Relaxed structures: In0.0625Ga0.9375As/Al0.875Ga0.125As on GaAs(001)

Each layer is strained to the substrate's lattice, and an alloy is one quasirandom cell.

A superlattice of the two layers (Al21As48Ga25In2), relaxed in r2SCAN:
96
Lattice="7.9917 0 0 0 7.9917 0 0 0 34.1432" pbc="T T T"
In 0 0 0.711
Ga 3.996 0 0.736
Ga 0 3.996 0.723
Ga 3.996 3.996 0.733
As 2.083 0 2.231
As 5.909 0 2.231
As 1.996 3.996 2.153
As 5.996 3.996 2.153
Ga 2.011 2.014 3.6
Ga 5.981 2.014 3.6
Ga 2.011 5.978 3.6
Ga 5.981 5.978 3.6
As 0 1.998 5.004
As 3.996 2.011 5.023
As 0 5.993 5.003
As 3.996 5.981 5.023
Ga 0 0 6.426
Ga 3.996 0 6.427
Ga 0 3.996 6.425
Ga 3.996 3.996 6.425
As 1.999 0 7.849
As 5.993 0 7.849
As 2.011 3.996 7.828
As 5.981 3.996 7.828
Ga 2.014 2.011 9.252
Ga 5.978 2.011 9.252
Ga 2.014 5.981 9.252
Ga 5.978 5.981 9.252
As 0 2.084 10.62
As 0 5.908 10.62
As 3.996 1.996 10.7
As 3.996 5.996 10.7
In 0 0 12.137
Ga 3.996 0 12.132
Ga 0 3.996 12.118
Ga 3.996 3.996 12.121
As 1.999 3.996 13.545
As 5.993 3.996 13.545
As 2.093 0 13.642
As 5.899 0 13.642
Ga 2.018 2.022 15.002
Ga 5.974 2.022 15.002
Ga 2.018 5.97 15.002
Ga 5.974 5.97 15.002
As 0 2.002 16.398
As 3.996 2.02 16.44
As 0 5.99 16.398
As 3.996 5.972 16.44
Al 0 0 17.811
Al 3.996 0 17.829
Al 0 3.996 17.817
Ga 3.996 3.996 17.865
As 1.994 0.001 19.238
As 5.998 0 19.238
As 1.983 3.996 19.257
As 6.008 3.996 19.257
Al 1.996 1.994 20.664
Al 5.996 1.994 20.663
Al 1.996 5.998 20.662
Al 5.996 5.998 20.662
As 3.997 1.997 22.078
As 7.991 1.997 22.082
As 0 5.995 22.08
As 3.996 5.995 22.076
Al 0 3.998 23.496
Al 3.995 3.997 23.496
Al 0.001 7.99 23.496
Al 3.996 7.99 23.495
As 1.997 0 24.909
As 5.995 0.004 24.908
As 1.997 3.995 24.913
As 5.995 3.993 24.912
Al 1.994 1.995 26.328
Al 5.998 1.996 26.331
Al 1.993 5.995 26.324
Ga 5.996 5.996 26.328
As 3.995 1.983 27.733
As 3.992 6.008 27.735
As 0 1.994 27.753
As 0.003 5.997 27.754
Ga 3.997 3.996 29.123
Al 3.998 0.001 29.173
Al 7.99 0 29.178
Al 7.99 3.995 29.164
As 5.991 0 30.599
As 2.02 3.997 30.556
As 5.971 3.996 30.558
As 2.002 7.99 30.597
Al 2.022 2.017 31.991
Al 5.97 2.017 31.993
Al 2.022 5.975 31.993
Al 5.97 5.975 31.993
As 0 2.097 33.346
As 0 5.895 33.346
As 3.995 1.998 33.448
As 3.996 5.994 33.448
